Relaxed structures: amorphous SiO2/HfO2 with an oxide layer of 75% In and 25% Nb

Each slab has the added oxide between SiO2 below and HfO2 above. Learned potentials melted, quenched and relaxed it. DFT then relaxed only its middle, for up to 12 steps.

A slab (Hf24In6Nb2O110Si24), relaxed in r2SCAN:
166
Lattice="10.5 0 0 0 10.5 0 0 0 29" pbc="T T F"
O 10.41 6.859 5.142
O 7.79 6.24 5.152
O 4.939 6.402 5.204
O 6.233 4.165 5.377
O 9.533 4.225 5.482
O 2.525 7.428 5.527
O 0.733 9.463 5.513
O 2.498 0.951 5.692
Si 6.339 5.727 5.707
Si 9.263 5.832 5.734
O 10.414 1.648 5.798
O 7.831 2.153 5.774
O 5.089 1.95 5.936
Si 0.988 7.881 5.862
Si 1.001 0.464 6.14
Si 6.422 2.822 6.245
Si 9.294 2.764 6.208
Si 3.802 6.824 6.319
Si 3.625 1.691 6.604
O 2.949 3.075 7.09
O 6.349 5.993 7.314
O 4.55 7.909 7.284
O 3.467 5.588 7.352
O 9.305 6.053 7.359
O 0.857 7.606 7.465
O 0.977 0.293 7.746
O 1.061 4.887 7.701
O 3.947 0.714 7.837
O 9.174 3.035 7.831
O 6.599 3.22 7.831
O 7.126 8.416 7.789
Si 2.572 4.368 7.964
Si 5.906 7.375 8.019
Si 0.24 6.236 8.095
O 9.079 9.995 8.477
O 6.504 0.295 8.582
Si 7.905 3.385 8.809
Si 7.565 9.588 8.808
Si 0.044 10.433 9.012
Si 4.955 0.566 9.089
O 2.764 4.274 9.579
O 5.732 7.08 9.593
O 0.455 6.561 9.672
O 7.839 2.094 9.849
O 10.465 1.281 9.895
O 0.651 9.235 9.892
O 4.231 9.87 9.865
O 4.95 1.864 10.092
O 8.047 4.433 10.061
O 7.492 8.881 10.304
Si 1.111 7.817 10.516
O 2.75 7.865 10.615
Si 6.443 7.758 10.89
Si 7.971 3.1 11.111
Si 3.823 8.974 11.145
Si 2.486 4.086 11.176
O 1.46 2.852 11.339
Si 0.171 1.895 11.363
Si 5.089 2.43 11.597
O 5.295 8.575 11.687
O 3.973 3.624 11.819
O 9.356 2.769 11.883
O 6.584 3.015 11.934
O 6.911 6.639 11.955
O 0.53 7.658 12.006
O 2.071 5.244 12.223
O 0.431 0.649 12.342
O 3.184 9.803 12.379
O 4.83 1.331 12.737
O 4.5 6.693 13.241
Si 6.085 6.415 13.398
Si 3.885 0.233 13.537
O 8.761 9.591 13.455
Nb 0.861 6.69 13.704
In 3.691 4.941 13.834
Nb 10.491 9.992 13.777
O 6.083 4.864 13.934
O 2.624 0.9 14.273
O 9.727 6.23 14.32
O 6.799 7.465 14.422
O 0.893 8.437 14.512
In 6.911 9.89 14.491
O 4.882 10.019 14.575
O 2.01 5.788 14.784
O 7.398 1.453 14.966
O 10.435 0.63 15.168
In 6.186 3.139 15.175
O 4.077 3.455 15.323
In 8.39 7.121 15.671
In 2.397 2.118 15.834
In 9.214 2.21 15.928
O 7.916 3.916 16.029
O 0.625 3.207 16.11
O 7.952 9.149 16.089
O 8.964 6.1 17.364
O 2.462 0.571 17.482
O 9.397 0.719 17.605
O 5.917 0.448 17.68
O 2.639 3.152 17.749
O 5.868 3.183 17.682
O 2.527 5.644 17.696
O 5.902 5.713 17.675
O 5.858 8.475 17.802
O 2.429 8.552 17.785
Hf 0.875 4.342 17.874
O 9.591 8.637 17.869
O 9.459 3.476 18.049
Hf 7.621 4.528 17.984
Hf 7.649 9.769 17.984
Hf 4.243 4.557 18.107
Hf 4.225 9.723 18.076
Hf 0.732 9.78 18.091
Hf 5.954 1.84 19.232
O 0.558 5.982 19.173
Hf 2.4 7.085 19.212
Hf 9.384 7.136 19.215
Hf 2.486 1.829 19.302
Hf 9.402 1.904 19.303
Hf 5.948 7.088 19.262
O 0.712 0.72 19.476
O 4.17 0.672 19.497
O 7.705 0.746 19.491
O 4.19 5.979 19.548
O 7.698 5.969 19.535
O 4.216 3.244 19.723
O 7.594 3.24 19.692
O 0.881 3.263 19.651
O 0.764 8.506 19.736
O 4.163 8.5 19.711
O 7.684 8.513 19.658
O 2.452 2.096 21.38
O 5.95 2.095 21.38
O 9.451 2.095 21.381
O 2.449 7.346 21.381
O 5.952 7.346 21.383
O 9.451 7.346 21.383
O 2.455 4.621 21.573
O 5.951 4.62 21.576
O 9.452 4.619 21.579
O 2.452 9.871 21.576
O 5.954 9.87 21.575
O 9.451 9.87 21.58
Hf 0.703 3.507 21.864
Hf 4.202 3.506 21.864
Hf 7.7 3.507 21.864
Hf 0.702 8.756 21.867
Hf 4.202 8.758 21.865
Hf 7.702 8.757 21.869
Hf 2.453 0.843 22.963
Hf 5.953 0.841 22.963
Hf 9.452 0.842 22.965
Hf 2.454 6.091 22.963
Hf 5.951 6.091 22.965
Hf 9.453 6.091 22.965
O 0.703 2.133 23.334
O 4.202 2.135 23.336
O 7.698 2.134 23.335
O 0.702 7.381 23.338
O 4.198 7.385 23.335
O 7.701 7.384 23.34
O 0.705 4.942 23.389
O 4.203 4.944 23.392
O 7.7 4.945 23.389
O 0.703 10.194 23.39
O 4.203 10.195 23.389
O 7.701 10.194 23.394

A slab (Hf24In6Nb2O110Si24), relaxed in r2SCAN:
166
Lattice="10.5 0 0 0 10.5 0 0 0 29" pbc="T T F"
O 7.074 5.351 5.15
O 8.519 3.264 5.221
O 4.987 6.878 5.31
O 9.658 9.838 5.341
O 0.181 1.954 5.489
O 0.359 4.674 5.502
O 10.15 7.222 5.513
O 5.812 2.971 5.588
O 3.707 4.437 5.625
O 2.232 6.563 5.58
O 7.643 7.976 5.59
Si 7.146 3.866 5.818
Si 6.57 6.749 5.8
Si 9.993 3.36 5.912
Si 3.713 6.039 5.973
Si 9.18 8.419 6.017
Si 0.029 0.477 6.141
Si 0.732 6.16 6.081
O 3.584 1.677 6.233
Si 4.358 3.107 6.322
O 1.559 10.446 6.349
Si 2.772 0.63 7.191
O 7.267 3.893 7.443
O 6.54 6.491 7.389
O 9.819 3.483 7.524
O 9.779 0.637 7.585
O 3.912 6.239 7.576
O 9.44 8.628 7.636
O 0.684 6.24 7.711
O 3.672 9.899 7.793
O 4.418 3.445 7.892
O 2.139 1.494 8.419
Si 8.556 4.02 8.398
Si 5.299 6.483 8.4
O 8.817 5.601 8.721
Si 9.726 9.904 8.662
O 5.262 8.027 8.947
Si 10.348 6.023 9.1
Si 4.379 9.344 9.191
Si 4.475 3.944 9.411
O 0.675 9.92 9.381
O 5.279 5.37 9.537
O 8.579 0.134 9.564
O 8.321 2.972 9.641
Si 1.309 0.917 9.702
O 2.944 3.846 9.876
O 0.512 4.794 9.906
O 0.091 1.873 10.102
O 5.258 10.456 10.065
Si 8.993 1.614 10.218
O 10.136 7.219 10.185
O 3.187 8.914 10.23
O 5.325 3.059 10.437
Si 1.885 4.657 10.765
O 2.235 0.711 11.023
O 2.538 6.118 10.997
Si 2.871 9.809 11.524
O 9.152 9.018 11.589
Si 5.567 0.175 11.686
Si 9.408 7.421 11.656
O 8.626 1.248 11.752
O 8.055 6.516 11.888
Si 5.546 3.188 12.042
O 1.558 3.941 12.181
O 6.822 9.802 12.194
O 5.893 1.624 12.313
Si 8.381 10.227 12.306
O 6.717 4.256 12.397
O 4.205 10.114 12.395
O 1.936 9.029 12.62
In 1.799 6.874 12.663
O 4.255 3.595 12.903
O 10.341 7.092 12.911
Si 7.572 5.47 13.05
O 8.824 4.838 13.85
O 8.985 10.31 13.807
Hf 2.538 3.597 13.87
O 6.651 6.297 14.186
O 2.305 5.697 14.271
O 2.68 1.44 14.37
In 2.174 9.998 14.45
O 0.7 3.088 14.982
O 8.565 2.206 15.412
Hf 9.518 4.069 15.491
O 3.274 8.676 15.542
Nb 9.033 0.471 15.564
O 0.49 10.492 15.843
O 3.393 3.516 15.876
Nb 6.176 6.277 16.034
O 4.347 5.953 16.135
In 2.152 6.655 16.086
O 7.571 10.031 16.096
In 1.897 1.912 16.264
O 7.554 4.916 16.341
O 0.336 5.309 16.442
O 6.407 7.801 17.045
In 3.825 9.359 17.481
Hf 3.882 4.311 17.582
O 9.372 3.31 17.734
O 1.909 8.079 17.662
O 2.319 0.437 17.823
O 9.21 0.535 17.803
O 9.241 8.452 17.945
O 5.766 5.35 18.041
O 2.357 5.611 18.032
O 2.087 3.093 18.083
Hf 7.503 9.525 18.082
In 0.493 9.604 18.053
O 5.582 10.43 18.057
Hf 0.486 4.511 18.392
Hf 7.65 4.465 18.372
O 9.222 5.699 18.447
O 4.713 2.819 18.593
O 4.104 8.081 19.143
Hf 9.203 1.768 19.417
O 7.381 2.738 19.357
Hf 5.669 1.381 19.495
Hf 2.269 7.051 19.544
Hf 2.079 1.637 19.573
Hf 5.655 6.805 19.568
Hf 9.27 7.268 19.614
O 7.303 8.082 19.572
O 0.343 2.925 19.806
O 0.567 8.211 19.823
O 7.542 0.29 19.884
O 0.483 0.42 19.895
O 0.642 5.685 20.031
O 3.852 0.633 20.083
O 7.325 5.547 20.075
O 3.954 5.686 20.072
O 2.198 1.573 21.666
O 5.703 1.569 21.666
O 9.201 1.572 21.669
O 2.198 6.823 21.668
O 5.703 6.82 21.663
O 9.204 6.821 21.663
O 2.201 4.294 21.862
O 5.701 4.292 21.856
O 9.202 4.293 21.865
O 2.2 9.545 21.865
O 5.702 9.541 21.859
O 9.2 9.544 21.86
Hf 3.952 0.157 22.148
Hf 7.451 0.159 22.15
Hf 3.951 5.408 22.147
Hf 7.452 5.407 22.146
Hf 0.449 0.159 22.151
Hf 0.452 5.409 22.151
Hf 5.701 2.822 23.249
Hf 5.702 8.07 23.249
Hf 9.2 8.07 23.249
Hf 2.201 2.821 23.252
Hf 9.2 2.821 23.255
Hf 2.2 8.072 23.253
O 0.451 1.527 23.626
O 3.95 1.525 23.62
O 7.452 1.526 23.625
O 0.449 6.776 23.626
O 3.953 6.774 23.621
O 7.452 6.776 23.619
O 0.451 3.969 23.679
O 3.952 3.967 23.674
O 7.447 3.969 23.676
O 0.448 9.219 23.677
O 3.952 9.216 23.675
O 7.45 9.218 23.676

A slab (Hf24In6Nb2O110Si24), relaxed in r2SCAN:
166
Lattice="10.5 0 0 0 10.5 0 0 0 29" pbc="T T F"
O 1.726 0.815 5.199
O 8.563 4.352 5.253
O 8.873 7.211 5.332
O 9.904 9.843 5.32
O 4.494 1.259 5.398
O 7.326 1.817 5.523
O 9.898 2.016 5.557
O 2.766 3.223 5.58
O 5.592 3.574 5.804
Si 0.227 0.651 5.861
Si 2.967 1.622 5.891
Si 8.563 2.838 5.939
Si 8.208 5.837 5.909
O 6.58 5.995 5.862
Si 5.797 2.002 6.066
O 1.761 5.754 6.085
Si 9.53 8.482 6.148
Si 2.728 4.519 6.534
Si 5.654 4.928 6.67
O 0.451 7.987 6.702
O 4.114 5.325 6.795
Si 1.43 6.865 7.236
O 8.553 8.902 7.361
O 0.432 0.506 7.477
O 2.876 1.287 7.486
O 8.64 5.703 7.48
O 5.712 1.647 7.637
O 8.455 3.114 7.552
O 2.188 3.916 7.949
O 2.737 7.598 7.866
O 6.353 4.644 8.116
O 4.375 9.685 8.076
Si 7.969 4.474 8.326
Si 1.719 0.686 8.461
O 0.811 6.047 8.488
Si 5.358 0.386 8.588
Si 3.272 8.768 8.825
O 6.681 10.021 8.779
Si 8.082 9.222 8.859
O 2.042 9.766 9.134
Si 1.773 4.919 9.173
O 7.641 7.765 9.516
O 1.403 1.661 9.705
O 3.168 5.504 9.742
O 8.458 4.301 9.845
O 9.09 10.003 9.843
O 4.725 1.149 9.861
O 5.739 5.906 10.227
O 3.807 8.217 10.238
O 0.974 4.322 10.405
Si 6.855 7.024 10.705
Si 4.359 5.26 10.781
O 4.419 3.652 11.086
Si 4.44 1.99 11.211
Si 1.423 1.35 11.306
Si 8.397 4.623 11.423
Si 9.295 10.258 11.463
O 0.403 0.121 11.61
O 7.88 6.131 11.571
O 6.03 8.062 11.637
O 3.011 1.398 11.74
Si 4.399 7.992 11.725
O 8.315 1.01 11.947
Si 0.863 4.13 12.006
O 4.067 6.337 12.068
O 5.678 1.635 12.178
O 0.77 2.53 12.19
O 7.531 3.533 12.245
O 8.878 8.912 12.233
O 9.81 4.675 12.278
Si 7.202 1.957 12.689
O 3.857 9.015 12.8
O 2.015 4.785 12.876
Hf 3.35 5.614 14.216
O 0.13 6.342 14.214
O 7.956 6.541 14.234
Hf 8.602 8.54 14.189
O 7.125 1.853 14.283
O 9.829 10.226 14.312
O 9.862 2.981 14.453
In 4.865 9.414 14.539
O 4.911 4.505 14.567
Hf 9.148 4.835 14.569
O 6.868 9.085 14.714
O 4.522 7.261 14.864
Nb 10.461 1.291 15.065
O 1.791 1.262 15.435
In 6.229 6.212 15.359
In 5.86 2.807 15.596
O 4.531 0.585 15.72
O 7.441 4.409 15.721
O 1.986 7.989 15.721
O 2.329 5.136 15.785
Nb 0.536 6.863 15.918
O 9.501 8.018 16.117
O 9.795 5.215 16.399
O 9.664 1.161 16.654
Hf 3.116 1.249 16.994
O 4.291 3.104 17.094
O 6.816 6.479 17.433
O 6.857 2.768 17.587
O 4.145 6.256 17.634
In 3.012 8.054 17.603
O 1.835 2.811 17.73
Hf 8.168 4.64 17.748
O 1.45 6.399 17.726
O 2.232 10.034 17.73
Hf 2.86 4.636 17.781
O 7.236 9.917 17.858
In 8.246 8.069 17.978
In 8.296 1.256 18.168
O 9.346 3.291 18.549
O 4.583 1.004 18.713
O 9.108 6.129 18.765
O 4.626 8.38 18.873
O 10.063 8.501 18.863
Hf 5.506 2.84 19.139
Hf 5.552 6.369 19.148
O 9.987 0.898 19.308
Hf 0.594 2.706 19.301
O 4.32 4.492 19.345
Hf 5.81 9.936 19.277
Hf 0.89 9.964 19.297
Hf 0.389 6.615 19.388
O 6.88 4.671 19.501
O 1.491 4.675 19.625
O 1.91 1.191 19.845
O 6.92 1.25 19.822
O 6.953 8.037 19.77
O 1.862 8.116 19.784
O 0.577 2.896 21.398
O 5.827 2.896 21.404
O 0.575 6.398 21.399
O 5.824 6.399 21.404
O 0.574 9.896 21.399
O 5.823 9.897 21.405
O 3.106 2.897 21.598
O 8.354 2.898 21.601
O 3.103 6.397 21.598
O 8.352 6.4 21.602
O 3.102 9.898 21.599
O 8.352 9.898 21.602
Hf 1.991 1.148 21.882
Hf 7.241 1.148 21.89
Hf 1.993 4.646 21.883
Hf 7.242 4.648 21.888
Hf 1.99 8.147 21.883
Hf 7.239 8.149 21.891
Hf 4.577 2.896 22.988
Hf 9.829 2.897 22.986
Hf 4.575 6.396 22.988
Hf 9.828 6.398 22.986
Hf 4.574 9.897 22.989
Hf 9.828 9.897 22.986
O 0.623 1.148 23.354
O 3.43 1.148 23.411
O 5.872 1.147 23.361
O 8.682 1.148 23.415
O 0.624 4.645 23.354
O 3.431 4.647 23.412
O 5.872 4.647 23.358
O 8.684 4.65 23.414
O 0.623 8.148 23.357
O 3.43 8.147 23.41
O 5.871 8.147 23.363
O 8.683 8.149 23.415

A slab (Hf24In6Nb2O110Si24), relaxed in r2SCAN:
166
Lattice="10.5 0 0 0 10.5 0 0 0 29" pbc="T T F"
O 9.453 1.031 5.192
O 2.692 1.472 5.205
O 0.976 9.902 5.184
O 3.265 4.152 5.427
O 9.105 8.671 5.391
O 3.424 9.337 5.377
O 4.354 6.725 5.45
O 8.498 3.562 5.574
Si 9.963 10.041 5.704
O 0.69 3.065 5.822
Si 2.359 10.477 5.799
O 5.934 4.643 5.862
O 8.193 6.123 5.918
Si 9.647 2.476 5.987
Si 2.338 2.895 5.955
Si 4.397 5.188 6.065
Si 4.208 8.184 6.197
Si 7.524 4.675 6.302
Si 8.807 7.499 6.524
O 5.645 8.907 6.476
O 9.979 10.101 7.326
O 2.252 0.192 7.431
O 10.143 7.243 7.387
O 2.799 2.696 7.511
O 9.347 2.107 7.55
O 3.961 5.355 7.633
O 3.351 7.867 7.55
O 7.769 8.031 7.631
O 7.481 0.161 7.678
Si 6.704 9.219 7.661
O 7.533 4.379 7.888
Si 9.003 0.622 8.107
Si 2.952 1.328 8.376
Si 3.072 6.487 8.386
O 1.5 6.109 8.519
O 4.458 0.77 8.64
Si 0.048 6.621 8.823
O 5.994 9.244 9.135
O 9.759 5.303 9.268
Si 7.248 4.222 9.53
O 9.233 0.699 9.663
O 2.178 1.349 9.774
Si 4.991 10.315 9.823
O 5.996 3.229 9.867
O 3.623 6.7 9.862
O 0.078 7.544 10.134
O 0.945 3.472 10.329
O 8.532 3.501 10.263
O 6.824 5.619 10.374
O 3.811 9.406 10.448
Si 9.993 4.227 10.485
Si 2.114 2.49 10.917
Si 3.685 7.883 10.949
O 5.481 0.866 10.971
Si 9.387 0.023 11.094
Si 5.279 2.493 11.136
O 3.687 2.952 11.111
O 0.33 9.764 11.135
O 8.097 9.644 11.39
Si 0.681 8.223 11.475
O 5.101 7.499 11.643
Si 6.236 6.342 11.737
O 2.254 7.877 11.73
O 10.117 4.816 11.96
O 9.595 1.167 12.235
O 1.651 1.894 12.342
O 7.473 7.098 12.508
O 6.017 2.817 12.565
O 5.605 5.283 12.79
O 10.364 7.723 12.807
Si 0.458 1.127 13.109
In 7.335 9.17 13.15
In 9.108 5.987 13.167
O 0.994 10.134 13.592
Si 6.181 4.038 13.664
O 5.504 8.953 13.936
O 7.716 4.51 14.133
O 0.116 1.811 14.532
O 3.744 1.196 14.682
In 10.282 8.598 14.746
O 8.627 9.838 14.669
O 5.374 3.667 15.015
In 2.153 0.164 15.232
O 7.236 1.685 15.233
O 9.458 6.608 15.165
O 2.96 8.709 15.384
Nb 4.787 8.605 15.583
Hf 9.048 1.222 15.673
Hf 5.245 1.771 15.711
In 8.434 4.939 16.086
O 5.542 7.001 16.134
O 0.41 10.089 16.259
O 5.566 10.245 16.288
O 9.568 3.183 16.475
O 4.264 1.812 17.592
O 9.261 0.888 17.714
O 7.077 5.063 17.777
O 9.639 5.317 17.895
O 4.383 8.572 17.883
O 1.362 1.544 17.962
Hf 0.359 3.458 18.039
O 1.611 5.117 17.997
O 4.455 5.08 18.024
O 9.673 8.519 18.011
O 6.752 1.578 18.087
O 1.605 8.583 18.092
O 6.885 8.579 18.134
Hf 5.58 6.798 18.19
Nb 0.315 10.202 18.32
Hf 5.676 10.266 18.326
In 5.616 3.395 18.386
Hf 0.383 6.857 18.45
Hf 2.934 1.665 19.41
O 9.432 3.225 19.412
Hf 8.233 1.524 19.471
Hf 3.044 5.054 19.5
Hf 8.284 5.071 19.509
Hf 8.286 8.529 19.54
Hf 3.064 8.596 19.493
O 4.124 10.437 19.613
O 4.152 6.869 19.715
O 4.086 3.268 19.837
O 9.524 10.281 19.814
O 1.601 3.325 19.885
O 6.916 6.702 19.889
O 9.466 6.802 19.889
O 1.613 10.352 19.885
O 7.006 3.378 19.995
O 1.67 6.821 19.988
O 6.967 10.317 19.979
O 2.808 1.571 21.622
O 8.059 1.57 21.624
O 2.808 5.064 21.62
O 8.057 5.066 21.625
O 2.806 8.569 21.618
O 8.055 8.568 21.623
O 0.28 1.573 21.819
O 5.53 1.565 21.812
O 0.278 5.068 21.816
O 5.529 5.062 21.817
O 0.278 8.569 21.818
O 5.528 8.564 21.815
Hf 1.397 3.321 22.107
Hf 6.647 3.315 22.105
Hf 1.392 6.818 22.102
Hf 6.643 6.814 22.106
Hf 1.394 10.32 22.105
Hf 6.645 10.316 22.105
Hf 4.062 1.564 23.206
Hf 9.311 1.57 23.209
Hf 4.059 5.062 23.206
Hf 9.31 5.067 23.209
Hf 4.057 8.563 23.203
Hf 9.307 8.567 23.208
O 2.767 3.319 23.582
O 5.209 3.311 23.631
O 8.016 3.318 23.582
O 10.459 3.321 23.635
O 2.763 6.819 23.573
O 5.204 6.812 23.63
O 8.012 6.821 23.581
O 10.455 6.817 23.631
O 2.764 10.316 23.578
O 5.206 10.314 23.627
O 8.013 10.318 23.58
O 10.455 10.32 23.63

A slab (Hf24In6Nb2O110Si24), relaxed in r2SCAN:
166
Lattice="10.5 0 0 0 10.5 0 0 0 29" pbc="T T F"
O 9.097 1.572 5.335
O 8.231 4.339 5.423
O 7.171 6.848 5.425
O 8.261 9.441 5.48
O 0.413 10.182 5.724
Si 9.341 0.075 5.986
Si 8.939 3.014 6.127
O 5.529 4.785 6.095
Si 7.1 5.345 6.105
Si 7.196 8.347 6.113
O 5.653 8.899 6.13
O 3.192 10.084 6.076
O 5.599 0.946 6.309
O 2.897 3.779 6.548
O 10.487 3.394 6.638
Si 4.717 10.113 6.696
Si 1.708 10.411 6.708
O 1.726 1.472 7.146
O 7.702 2.66 7.15
Si 1.526 3.075 7.212
Si 4.393 4.19 7.154
Si 6.295 1.896 7.447
O 9.164 0.213 7.604
O 7.702 8.119 7.642
O 7.541 5.536 7.665
O 5.116 2.912 7.849
O 1.435 9.415 7.964
O 4.487 10.1 8.305
O 4.138 5.215 8.386
O 6.744 0.899 8.639
Si 7.386 6.855 8.609
O 1.603 3.578 8.745
Si 8.28 0.438 8.924
O 5.848 6.997 9.107
Si 1.516 9.669 9.547
Si 5.162 5.585 9.624
O 1.14 0.693 9.824
O 9.155 1.466 9.805
O 8.512 6.823 9.755
O 8.086 9.56 9.757
O 9.404 4.253 9.959
O 6.48 4.605 9.998
Si 4.364 10.129 9.952
Si 0.589 3.973 10.055
O 2.969 9.348 10.153
O 0.455 8.754 10.366
O 5.561 9.277 10.609
O 1.454 5.168 10.729
Si 10.479 1.319 10.767
Si 7.917 4.193 10.791
O 4.143 5.829 10.844
O 4.257 0.999 10.86
Si 7.104 9.393 11.028
O 0.584 2.774 11.121
Si 8.474 6.844 11.356
Si 2.676 5.877 11.53
O 7.667 2.827 11.616
O 2.17 7.381 11.699
O 7.522 8.044 11.841
Si 0.768 8.128 11.811
O 7.384 0.171 11.907
O 8.043 5.398 11.9
O 9.967 7.049 12.028
O 10.185 0.485 12.052
O 3.973 3.309 12.177
Si 4.208 1.705 12.357
Si 7.261 1.597 12.614
O 5.704 1.659 13.047
O 2.897 5.428 13.085
O 0.691 8.769 13.269
O 3.114 1.24 13.443
Si 4.064 4.307 13.473
O 5.495 4.889 13.736
O 8.215 1.471 13.922
In 9.924 0.045 13.972
O 0.225 5.119 14.198
Hf 10.004 7.082 14.236
O 8.938 8.832 14.6
O 3.168 3.717 14.777
O 8.388 6.418 15.164
O 1.189 7.087 15.328
O 0.902 0.23 15.415
Hf 2.518 1.591 15.388
Nb 1.606 4.88 15.373
In 6.774 4.975 15.405
O 6.51 10.053 15.656
O 3.522 10.376 15.748
In 7.155 1.549 15.78
In 2.224 8.813 15.814
O 5.821 3.144 15.872
O 0.918 3.188 15.887
O 5.907 6.879 15.899
Hf 7.389 8.284 15.913
O 8.588 3.258 15.979
O 3.348 2.097 17.177
O 1.497 5.4 17.214
O 8.754 1.105 17.297
Nb 9.798 3.011 17.331
O 3.684 8.156 17.306
In 4.925 10.101 17.329
O 8.927 8.497 17.372
O 3.997 4.997 17.569
O 1.066 8.636 17.618
O 6.056 1.367 17.741
O 9.484 4.889 17.749
O 6.579 4.983 17.657
O 0.697 1.524 17.814
O 6.34 8.484 17.754
Hf 5.093 3.277 17.863
Hf 5.126 6.684 17.9
In 10.388 6.786 17.93
Hf 10.258 10.235 18.015
O 3.492 10.334 18.887
O 8.831 2.978 19.05
Hf 2.366 1.656 19.079
Hf 2.531 4.99 19.138
Hf 7.519 1.31 19.183
Hf 7.886 4.928 19.186
Hf 2.543 8.499 19.155
Hf 7.695 8.456 19.247
O 3.685 3.215 19.406
O 3.678 6.779 19.409
O 8.843 6.752 19.365
O 8.891 10.18 19.435
O 1.175 3.399 19.532
O 6.387 3.213 19.572
O 1.182 6.731 19.584
O 6.361 6.689 19.604
O 1.079 10.21 19.619
O 6.384 10.171 19.698
O 2.279 1.48 21.265
O 7.531 1.488 21.272
O 2.281 4.984 21.267
O 7.531 4.978 21.272
O 2.28 8.482 21.27
O 7.53 8.482 21.271
O 5.003 1.483 21.461
O 10.252 1.482 21.461
O 5.003 4.981 21.465
O 10.253 4.983 21.463
O 5.004 8.482 21.466
O 10.252 8.483 21.465
Hf 0.867 3.233 21.747
Hf 6.12 3.232 21.757
Hf 0.868 6.733 21.753
Hf 6.117 6.731 21.755
Hf 0.868 10.232 21.751
Hf 6.118 10.234 21.753
Hf 3.531 1.481 22.851
Hf 8.783 1.482 22.855
Hf 3.531 4.98 22.853
Hf 8.783 4.981 22.856
Hf 3.532 8.481 22.854
Hf 8.782 8.482 22.855
O 2.237 3.233 23.221
O 7.488 3.235 23.235
O 2.237 6.732 23.228
O 7.488 6.733 23.228
O 2.237 10.236 23.226
O 7.488 10.236 23.226
O 4.678 3.23 23.279
O 9.931 3.231 23.276
O 4.679 6.731 23.279
O 9.929 6.732 23.279
O 4.678 10.232 23.276
O 9.929 10.232 23.279
